Relaxed surfaces of La2WO6 (Ccce)

Miller indices refer to the conventional cell with roughly a = 5.8 Å, b = 16.0 Å, c = 5.8 Å. A slab's termination, or an adsorbate's site, needn't be the most stable one. Unless it was free, the lattice is the bulk crystal's, which may come from another functional.

A (131) slab (16 La, 48 O and 8 W atoms), relaxed in r2SCAN with the first 34 atoms held:
72
Lattice="8.1907 0 0 -2.0572 10.1402 0 0 0 28.9963" pbc="T T F"
O 6.119 3.224 12.035
O 2.072 3.195 12.074
O -0.665 6.757 12.178
O 4.754 6.753 12.183
O 6.141 9.403 12.455
La 0 4.195 12.805
La 4.095 4.195 12.805
La 2.051 0.983 12.933
La 6.146 0.983 12.933
W 2.045 7.659 12.869
W 6.14 7.659 12.869
O 2.044 5.916 13.283
O 0.659 8.561 13.56
O 3.43 8.565 13.555
O -0.021 1.983 13.664
O 4.123 1.954 13.703
O 6.147 5.114 14.337
O 6.139 7.724 14.66
O 2.03 0.743 15.294
O 6.174 0.714 15.332
O 0.665 4.272 15.441
O 3.436 4.276 15.437
O 2.052 6.922 15.713
La 0.006 1.714 16.064
La 4.102 1.714 16.064
W 2.051 5.178 16.127
W 6.146 5.178 16.127
La 0 8.642 16.191
La 4.095 8.642 16.191
O 6.145 3.435 16.541
O -0.659 6.084 16.813
O 4.761 6.08 16.818
O 2.024 9.643 16.923
O 6.167 9.613 16.961
O -0.004 0.756 8.054
O 6.132 5.644 8.947
O 2.051 5.688 8.895
O 4.084 1.602 8.988
O 0.64 9.1 9.048
O 3.421 9.126 9.05
La -0.012 6.621 9.547
La 4.103 6.674 9.55
W 2.023 10.05 9.63
W 0.006 0.133 9.67
La 2.096 3.443 9.719
La 6.085 3.426 9.725
O 6.129 8.454 9.762
O 1.417 0.965 10.434
O 6.798 0.968 10.449
O 0.015 4.316 10.38
O 4.073 4.407 10.426
O 2.043 7.58 11.088
O 4.091 0.112 11.43
O 2.062 2.585 17.566
O 2.052 5.258 17.908
O 7.545 1.73 18.548
O 4.736 1.732 18.562
O 0.022 8.43 18.57
O 4.08 8.522 18.616
O 6.158 4.384 19.234
W 6.146 2.564 19.327
La 1.999 9.394 19.277
La 6.201 9.411 19.271
W 2.073 2.787 19.366
La -0.008 6.164 19.446
La 4.107 6.216 19.449
O 0.674 3.711 19.946
O 3.455 3.738 19.948
O 2.069 1.096 20.009
O 6.154 7.193 20.049
O 2.044 7.149 20.102
O 6.156 1.941 20.942

A (001) slab (8 La, 24 O and 4 W atoms), relaxed in r2SCAN:
36
Lattice="5.7872 0 0 -2.8936 8.0676 0 0 0 27.1641" pbc="T T F"
O 1.447 4.034 8.085
O 4.583 0.804 8.294
O -1.689 7.264 8.294
La 2.726 2.739 9.244
La 0.168 5.328 9.244
W 0 0 9.29
O 0.873 1.308 10.205
O 2.02 6.759 10.205
O -1.447 4.034 10.405
O 1.447 4.034 10.822
O 3.885 1.069 11.185
O -0.991 6.999 11.185
La -0.02 2.794 12.119
La 2.914 5.273 12.119
W 2.894 0 12.21
O 1.893 1.163 13.149
O 1.001 6.905 13.149
O -1.447 4.034 13.483
O 1.447 4.034 13.681
O 4.787 1.163 14.016
O -1.893 6.905 14.016
W 0 0 14.954
La 2.874 2.794 15.045
La 0.02 5.273 15.045
O 0.991 1.069 15.979
O 1.902 6.999 15.979
O -1.447 4.034 16.342
O 1.447 4.034 16.759
O 3.767 1.308 16.959
O -0.873 6.759 16.959
W 2.894 0 17.874
La -0.168 2.739 17.92
La 3.061 5.328 17.92
O 1.689 0.804 18.87
O 1.205 7.264 18.87
O -1.447 4.034 19.079

A (110) slab (8 La, 24 O and 4 W atoms), relaxed in r2SCAN with the first 14 atoms held:
36
Lattice="5.7962 0 0 0 8.5709 0 0 0 26.4253" pbc="T T F"
O 1.92 0.424 11.311
O 1.415 3.309 11.851
O 4.313 3.309 11.851
W 2.898 7.594 11.851
O 1.92 6.193 12.391
La 0 1.653 12.794
O 3.877 8.332 13.158
O 4.818 5.879 13.267
La 2.898 3.987 13.631
O 0.978 8.018 14.035
O 1.483 2.332 14.575
O 4.381 2.332 14.575
W 0 6.617 14.575
O 0.978 5.216 15.114
O 4.775 7.959 7.923
O 1.328 0.995 8.439
La 2.964 5.927 8.48
O 4.301 4.388 9.13
O 1.615 4.371 9.2
W 0.11 8.525 9.16
O 1.012 7.034 9.702
La 2.894 2.654 10.057
O 4.988 0.94 10.366
O 3.941 6.94 10.54
La 0.023 4.919 10.847
La 2.875 0.721 15.578
O 4.753 7.271 15.886
O 3.706 4.7 16.059
La 0.004 2.987 16.368
O 1.887 7.177 16.723
O 1.283 1.269 17.225
O 4.394 1.252 17.295
W 2.789 5.686 17.265
La 5.73 8.284 17.945
O 1.57 4.645 17.987
O 3.92 6.252 18.502
